Relaxed structures: amorphous Ta80Bi20 oxide

A learned potential made each cell by melting and quenching, and DFT then relaxed it at 0 K.

A cell of the glass, with its volume free (Bi6O69Ta24), relaxed in r2SCAN+rVV10:
99
Lattice="11.336 0 0 0 11.336 0 0 0 11.336" pbc="T T T"
O 2.078 3.217 0.119
O 9.741 4.418 0.111
O 1.905 10.566 0.29
O 0.452 6.007 0.459
Ta 6.085 8.202 0.509
Ta 11.314 10.738 0.554
O 3.423 5.472 0.815
O 6.4 10.14 0.794
O 4.211 9.017 0.855
O 9.463 10.117 0.932
O 7.291 4.491 1.136
Ta 2.293 8.854 1.06
O 7.169 1.212 1.421
O 0.308 8.804 1.381
O 7.757 7.977 1.531
Ta 6.353 2.926 1.628
O 4.518 2.804 1.663
Ta 10.732 4.951 1.666
Ta 9.564 8.255 1.696
Ta 2.616 3.478 1.846
O 5.558 6.836 1.784
Bi 4.729 11.053 1.947
O 0.251 0.357 2.124
O 10.055 6.515 2.432
O 0.972 4.286 2.458
O 2.472 7.517 2.478
O 9.552 3.735 2.649
Ta 3.931 6.359 2.585
O 2.238 1.889 2.824
O 2.574 10.215 2.78
O 3.511 4.651 3.29
O 5.293 9.477 3.267
O 7.095 3.005 3.424
O 9.739 9.088 3.407
Ta 1.595 0.211 3.616
O 5.55 0.793 3.8
Bi 7.748 0.942 3.95
Ta 8.808 4.232 4.316
O 7.631 5.781 4.291
O 4.528 6.948 4.333
O 0.192 10.789 4.595
O 10.402 4.863 4.945
Ta 5.009 8.764 4.947
O 2.942 0.515 5.043
O 8.95 2.42 5.165
Ta 10.239 9.345 5.203
O 4.572 2.895 5.375
Ta 4.674 1.067 5.605
O 9.908 7.549 5.671
O 6.596 8.085 5.718
O 8.767 10.362 5.745
Bi 3.507 4.699 5.845
O 3.359 8.793 5.879
O 5.43 10.441 5.915
O 6.928 1.156 6.034
Ta 7.011 6.2 6.081
O 1.637 6.596 6.201
O 7.947 4.426 6.3
O 0.353 9.176 6.517
O 5.398 5.526 6.586
Bi 10.96 5.999 6.748
Ta 8.089 2.595 7.003
Ta 2.361 8.031 7.315
Bi 7.258 10.576 7.256
O 4.786 1.234 7.519
O 2.554 3.649 7.533
O 7.946 6.858 7.604
O 9.754 3.132 7.768
O 8.588 0.914 8.006
O 11.097 0.21 8.112
O 6.678 3.026 8.21
O 2.064 9.702 8.301
O 3.501 7.073 8.403
O 0.721 7.594 8.434
Ta 0.148 9.726 8.369
O 9.533 8.933 8.479
Ta 10.276 1.718 9.021
Ta 5.311 2.006 9.22
O 10.224 6.235 9.221
O 0.526 2.692 9.273
Ta 8.632 7.407 9.309
Ta 2.261 3.492 9.379
O 4.155 4.465 9.628
O 6.056 0.401 9.74
O 3.502 1.996 9.712
O 1.734 5.386 9.689
O 7.707 5.657 9.873
O 8.809 2.37 10.173
Ta 3.564 6.111 10.23
Ta 0.23 7.145 10.323
O 7.316 8.442 10.274
O 0.112 9.256 10.251
O 5.116 7.133 10.576
O 10.596 0.623 10.667
Ta 8.023 4.075 10.731
O 6.31 2.903 10.857
O 2.212 7.686 10.871
Bi 7.836 11.33 11.048
O 9.761 7.611 11.111
